Relaxed structures: W(110) on NbN(001) (rock salt structure)

The metal film is strained to fit the substrate, and the learned potential PET-MAD placed it. DFT then relaxed the substrate's upper half and the film's two nearest planes, with the rest of the film rigid.

The substrate's slab alone (20 N and 20 Nb atoms), relaxed in r2SCAN+rVV10:
40
Lattice="3.1134 3.1134 0 -6.2269 9.3404 0 0 0 27.229" pbc="T T F"
N 1.54 1.564 5.5
N -1.573 4.677 5.5
N 1.54 4.677 5.5
N -4.687 7.791 5.5
N -1.573 7.791 5.5
Nb -0.018 3.12 5.794
Nb 3.095 3.12 5.794
Nb -3.132 6.233 5.794
Nb -0.018 6.233 5.794
Nb -3.132 9.346 5.794
N 0 0 7.847
Nb 1.557 1.557 7.847
N 0 3.114 7.847
Nb -1.557 4.67 7.847
Nb 1.557 4.67 7.847
N -3.113 6.227 7.847
N 0 6.227 7.847
Nb -4.67 7.784 7.847
Nb -1.557 7.784 7.847
N -3.114 9.34 7.847
N -1.695 4.628 10.043
N 1.722 4.775 10.038
N -1.617 7.63 10.043
N -4.595 7.956 10.037
Nb 0.08 3.267 10.148
Nb -0.02 6.08 10.15
Nb -3.288 6.208 10.144
Nb -2.956 9.402 10.144
N -4.702 10.857 10.052
Nb 3.052 3.079 10.161
Nb 1.536 4.644 12.126
Nb -1.568 4.684 12.118
Nb -4.713 7.781 12.12
Nb -1.533 7.771 12.119
Nb -4.647 10.916 12.126
N 0.008 0.025 12.432
N -0.023 3.1 12.401
N -3.128 6.24 12.402
N 0.007 6.214 12.418
N -3.125 9.315 12.399

The substrate's slab alone (20 N and 20 Nb atoms), relaxed in r2SCAN+rVV10:
40
Lattice="3.1134 3.1134 0 -6.2269 9.3404 0 0 0 27.229" pbc="T T F"
N 1.54 1.564 5.5
N -1.573 4.677 5.5
N 1.54 4.677 5.5
N -4.687 7.791 5.5
N -1.573 7.791 5.5
Nb -0.018 3.12 5.794
Nb 3.095 3.12 5.794
Nb -3.132 6.233 5.794
Nb -0.018 6.233 5.794
Nb -3.132 9.346 5.794
N 0 0 7.847
Nb 1.557 1.557 7.847
N 0 3.114 7.847
Nb -1.557 4.67 7.847
Nb 1.557 4.67 7.847
N -3.113 6.227 7.847
N 0 6.227 7.847
Nb -4.67 7.784 7.847
Nb -1.557 7.784 7.847
N -3.114 9.34 7.847
N -1.535 4.689 10.053
N 1.579 4.689 10.053
N -4.648 7.803 10.053
N -1.535 7.803 10.053
N -4.648 10.916 10.053
Nb 0.02 3.132 10.184
Nb -3.094 6.245 10.184
Nb 0.02 6.245 10.184
Nb -6.207 9.359 10.184
Nb -3.094 9.358 10.184
Nb 1.538 1.547 12.151
Nb -1.575 4.66 12.151
Nb 1.538 4.66 12.151
Nb -4.689 7.774 12.151
Nb -1.575 7.774 12.151
N -0.017 3.105 12.46
N 3.096 3.105 12.46
N -3.131 6.218 12.46
N -0.017 6.218 12.46
N -3.131 9.332 12.46

The strained film alone (28 W atoms), relaxed in r2SCAN+rVV10:
28
Lattice="3.1134 3.1134 0 -6.2269 9.3404 0 0 0 27.229" pbc="T T F"
W 0.946 2.133 14.717
W -1.278 4.356 14.717
W 1.391 4.801 14.717
W -3.502 6.58 14.717
W -0.833 7.025 14.717
W -5.726 8.804 14.717
W -3.057 9.249 14.717
W -0.163 3.241 16.901
W 2.506 3.686 16.901
W -2.387 5.465 16.901
W 0.282 5.91 16.901
W -4.611 7.689 16.901
W -1.942 8.133 16.901
W -4.166 10.357 16.901
W 0.949 2.128 19.169
W -1.275 4.352 19.169
W 1.394 4.797 19.169
W -3.499 6.576 19.169
W -0.83 7.021 19.169
W -5.723 8.8 19.169
W -3.054 9.245 19.169
W -0.163 3.24 21.404
W 2.506 3.685 21.404
W -2.387 5.464 21.404
W 0.282 5.909 21.404
W -4.611 7.688 21.404
W -1.942 8.133 21.404
W -4.166 10.357 21.404
